Relaxed structures: P6/mmm Li3N(10-10) on P63/mmc Mg3BN3(10-10)

4 cells of Li3N(10-10) on 1 of Mg3BN3(10-10), with [1-210] along [1-210]; the film is strained by +3.8% and −2.5% in the plane and +0.7% along its normal. The learned potential PET-MAD placed the film on the substrate, for up to three pairs of terminations. DFT then relaxed up to 6 Å on each side of the interface, with the rest of the substrate held and the rest of the film rigid, and the same atoms of each slab alone.

The interface (12 B, 96 Li, 36 Mg and 68 N atoms), relaxed in r2SCAN+rVV10:
212
Lattice="3.5211 0 0 0 15.99 0 0 0 56" pbc="T T F"
Mg 3.517 2.034 6.885
N 3.517 3.999 6.888
Mg 3.52 5.965 6.894
N 1.758 1.241 7.678
N 1.761 6.767 7.678
B 1.76 8.129 7.745
B 1.76 15.868 7.749
Mg 1.758 3.993 7.816
N 1.76 9.441 7.893
N 1.761 14.557 7.896
Mg 1.76 11.977 7.959
Mg 0 9.927 8.828
N 3.52 11.991 8.805
Mg 0 14.053 8.819
Mg 1.759 1.943 9.787
N 1.76 3.998 9.838
Mg 1.761 6.052 9.786
N 0.001 1.329 10.82
Mg 0 3.997 10.844
N 0.001 6.664 10.82
B 3.52 8.004 10.85
B 3.52 15.978 10.847
N 0.001 9.34 10.879
Mg 0.001 11.994 10.861
N 0 14.641 10.876
Mg 1.761 9.959 11.858
N 1.761 11.992 11.858
Mg 1.761 14.026 11.858
Mg 0 1.964 12.875
N 0 3.997 12.875
Mg 0 6.031 12.875
B 1.761 0 13.891
N 1.761 1.339 13.891
Mg 1.761 3.997 13.891
N 1.761 6.655 13.891
B 1.761 7.995 13.891
N 1.761 9.334 13.891
Mg 1.761 11.992 13.891
N 1.761 14.65 13.891
Mg 0 9.959 14.908
N 0 11.992 14.908
Mg 0 14.026 14.908
Mg 1.761 1.964 15.924
N 1.761 3.997 15.924
Mg 1.761 6.031 15.924
B 0 0 16.941
N 0 1.339 16.941
Mg 0 3.997 16.941
N 0 6.655 16.941
B 0 7.995 16.941
N 0 9.334 16.941
Mg 0 11.992 16.941
N 0 14.65 16.941
Mg 1.761 9.959 17.957
N 1.761 11.992 17.957
Mg 1.761 14.026 17.957
Mg 0 1.976 18.959
N 0 4.011 18.987
Mg 0 6.055 18.969
N 1.761 1.312 19.923
Mg 1.761 4.094 19.99
N 1.761 6.601 20.008
B 1.761 7.943 20.019
N 1.761 9.286 20.019
Mg 1.761 12.017 19.984
N 1.761 14.628 19.987
B 1.761 15.965 19.95
Mg 0 9.947 21.041
N 0 11.999 20.98
Mg 0 14.053 21.02
Mg 1.761 1.89 21.919
N 1.761 3.962 22.052
Mg 1.761 6.025 22.118
N 0 1.464 22.926
Mg 0 3.721 22.912
B 0 0.129 23.008
N 0 6.678 22.978
B 0.001 8.002 23.05
Mg 0.001 12.061 22.983
N 0 14.775 23.053
N 0.001 9.352 23.154
N 1.761 12.112 23.989
Mg 1.761 10.106 24.063
Mg 1.761 14.141 24.101
Li 0 1.716 25.033
Li 0.001 6.026 24.956
Li 0.001 8.965 25.328
Li 3.521 13.274 25.56
Li 1.76 11.758 25.912
Li 1.761 3.853 26.005
N 1.761 9.599 26.131
Li 1.76 0.024 26.22
N 1.761 1.928 26.186
N 1.761 5.783 26.18
N 1.76 14.074 26.25
Li 1.761 7.648 26.427
Li 0.001 5.652 27.108
Li 0 2.086 27.154
Li 0 10 27.155
Li 0 14.441 27.304
Li 1.761 1.785 28.247
Li 1.761 9.677 28.235
Li 1.76 13.631 28.201
Li 1.761 5.749 28.253
N 0 1.852 29.308
Li 0 3.837 29.318
N 0 5.828 29.291
Li 0 7.814 29.259
N 0 9.838 29.253
Li 0 11.849 29.301
N 0 13.842 29.308
Li 0 15.862 29.386
Li 1.761 1.876 30.309
Li 1.761 5.874 30.309
Li 1.761 9.871 30.309
Li 1.761 13.869 30.309
Li 0 1.876 31.385
Li 0 5.874 31.385
Li 0 9.871 31.385
Li 0 13.869 31.385
N 1.761 1.876 32.422
Li 1.761 3.876 32.422
N 1.761 5.874 32.422
Li 1.761 7.873 32.422
N 1.761 9.871 32.422
Li 1.761 11.871 32.422
N 1.761 13.869 32.422
Li 1.761 15.868 32.422
Li 0 1.876 33.458
Li 0 5.874 33.458
Li 0 9.871 33.458
Li 0 13.869 33.458
Li 1.761 1.876 34.534
Li 1.761 5.874 34.534
Li 1.761 9.871 34.534
Li 1.761 13.869 34.534
N 0 1.876 35.57
Li 0 3.876 35.57
N 0 5.874 35.57
Li 0 7.873 35.57
N 0 9.871 35.57
Li 0 11.871 35.57
N 0 13.869 35.57
Li 0 15.868 35.57
Li 1.761 1.876 36.606
Li 1.761 5.874 36.606
Li 1.761 9.871 36.606
Li 1.761 13.869 36.606
Li 0 1.876 37.682
Li 0 5.874 37.682
Li 0 9.871 37.682
Li 0 13.869 37.682
N 1.761 1.876 38.719
Li 1.761 3.876 38.719
N 1.761 5.874 38.719
Li 1.761 7.873 38.719
N 1.761 9.871 38.719
Li 1.761 11.871 38.719
N 1.761 13.869 38.719
Li 1.761 15.868 38.719
Li 0 1.876 39.755
Li 0 5.874 39.755
Li 0 9.871 39.755
Li 0 13.869 39.755
Li 1.761 1.876 40.831
Li 1.761 5.874 40.831
Li 1.761 9.871 40.831
Li 1.761 13.869 40.831
N 0 1.876 41.867
Li 0 3.876 41.867
N 0 5.874 41.867
Li 0 7.873 41.867
N 0 9.871 41.867
Li 0 11.871 41.867
N 0 13.869 41.867
Li 0 15.868 41.867
Li 1.761 1.876 42.904
Li 1.761 5.874 42.904
Li 1.761 9.871 42.904
Li 1.761 13.869 42.904
Li 0 1.876 43.98
Li 0 5.874 43.98
Li 0 9.871 43.98
Li 0 13.869 43.98
N 1.76 1.878 44.999
Li 1.762 3.877 44.996
N 1.76 5.876 44.999
Li 1.762 7.874 44.996
N 1.76 9.873 44.999
Li 1.762 11.872 44.996
N 1.76 13.871 44.999
Li 1.762 15.869 44.996
Li 3.519 1.878 46.03
Li 3.519 5.876 46.03
Li 3.519 9.873 46.03
Li 3.519 13.871 46.03
Li 1.761 1.875 47.09
Li 1.761 5.873 47.09
Li 1.761 9.87 47.09
Li 1.761 13.868 47.09
N 0.001 1.877 48.115
Li 0.006 3.877 48.146
N 0.001 5.875 48.115
Li 0.006 7.874 48.146
N 0.001 9.872 48.115
Li 0.006 11.872 48.146
N 0.001 13.87 48.115
Li 0.006 15.869 48.146
Li 1.766 1.876 49.171
Li 1.766 5.874 49.171
Li 1.766 9.871 49.171
Li 1.766 13.869 49.171

The strained slab of P6/mmm Li3N(10-10) alone (96 Li and 32 N atoms), relaxed in r2SCAN+rVV10:
128
Lattice="3.5211 0 0 0 15.99 0 0 0 38.4" pbc="T T F"
Li 0.004 1.88 7.175
Li 0.005 5.877 7.173
Li 0.006 9.876 7.175
Li 0.004 13.872 7.175
N 1.763 1.882 8.231
Li 1.765 3.881 8.199
N 1.766 5.879 8.229
Li 1.767 7.878 8.196
N 1.764 9.876 8.23
Li 1.766 11.875 8.2
N 1.765 13.875 8.23
Li 1.765 15.873 8.199
Li 0.001 1.884 9.257
Li 0.002 5.882 9.256
Li 3.521 9.87 9.258
Li 0 13.879 9.258
Li 1.761 1.875 10.315
Li 1.763 5.876 10.317
Li 1.761 9.877 10.315
Li 1.761 13.867 10.316
N 0.002 1.879 11.346
Li 0.003 3.878 11.349
N 0.002 5.878 11.346
Li 0.003 7.876 11.348
N 0 9.876 11.345
Li 0 11.873 11.348
N 0.001 13.872 11.346
Li 0.002 15.87 11.35
Li 1.758 1.879 12.365
Li 1.758 5.876 12.365
Li 1.758 9.874 12.365
Li 1.758 13.871 12.365
Li 3.519 1.879 13.441
Li 3.519 5.876 13.441
Li 3.519 9.874 13.441
Li 3.519 13.871 13.441
N 1.758 1.879 14.477
Li 1.758 3.878 14.477
N 1.758 5.876 14.477
Li 1.758 7.875 14.477
N 1.758 9.874 14.477
Li 1.758 11.873 14.477
N 1.758 13.871 14.477
Li 1.758 15.87 14.477
Li 3.519 1.879 15.513
Li 3.519 5.876 15.513
Li 3.519 9.874 15.513
Li 3.519 13.871 15.513
Li 1.758 1.879 16.59
Li 1.758 5.876 16.59
Li 1.758 9.874 16.59
Li 1.758 13.871 16.59
N 3.519 1.879 17.626
Li 3.519 3.878 17.626
N 3.519 5.876 17.626
Li 3.519 7.875 17.626
N 3.519 9.874 17.626
Li 3.519 11.873 17.626
N 3.519 13.871 17.626
Li 3.519 15.87 17.626
Li 1.758 1.879 18.662
Li 1.758 5.876 18.662
Li 1.758 9.874 18.662
Li 1.758 13.871 18.662
Li 3.519 1.879 19.738
Li 3.519 5.876 19.738
Li 3.519 9.874 19.738
Li 3.519 13.871 19.738
N 1.758 1.879 20.774
Li 1.758 3.878 20.774
N 1.758 5.876 20.774
Li 1.758 7.875 20.774
N 1.758 9.874 20.774
Li 1.758 11.873 20.774
N 1.758 13.871 20.774
Li 1.758 15.87 20.774
Li 3.519 1.879 21.811
Li 3.519 5.876 21.811
Li 3.519 9.874 21.811
Li 3.519 13.871 21.811
Li 1.758 1.879 22.887
Li 1.758 5.876 22.887
Li 1.758 9.874 22.887
Li 1.758 13.871 22.887
N 3.519 1.879 23.923
Li 3.519 3.878 23.923
N 3.519 5.876 23.923
Li 3.519 7.875 23.923
N 3.519 9.874 23.923
Li 3.519 11.873 23.923
N 3.519 13.871 23.923
Li 3.519 15.87 23.923
Li 1.758 1.879 24.959
Li 1.758 5.876 24.959
Li 1.758 9.874 24.959
Li 1.758 13.871 24.959
Li 3.519 1.879 26.035
Li 3.519 5.876 26.035
Li 3.519 9.874 26.035
Li 3.519 13.871 26.035
N 1.758 1.881 27.055
Li 1.76 3.879 27.051
N 1.758 5.878 27.055
Li 1.76 7.877 27.051
N 1.758 9.876 27.055
Li 1.76 11.874 27.051
N 1.758 13.873 27.055
Li 1.76 15.872 27.051
Li 3.517 1.881 28.086
Li 3.517 5.878 28.086
Li 3.517 9.876 28.086
Li 3.517 13.873 28.086
Li 1.758 1.878 29.145
Li 1.758 5.875 29.145
Li 1.758 9.873 29.145
Li 1.758 13.87 29.145
N 3.52 1.88 30.171
Li 0.003 3.879 30.201
N 3.52 5.877 30.171
Li 0.003 7.877 30.201
N 3.52 9.875 30.171
Li 0.003 11.874 30.201
N 3.52 13.872 30.171
Li 0.003 15.872 30.201
Li 1.763 1.879 31.227
Li 1.763 5.876 31.227
Li 1.763 9.874 31.227
Li 1.763 13.871 31.227
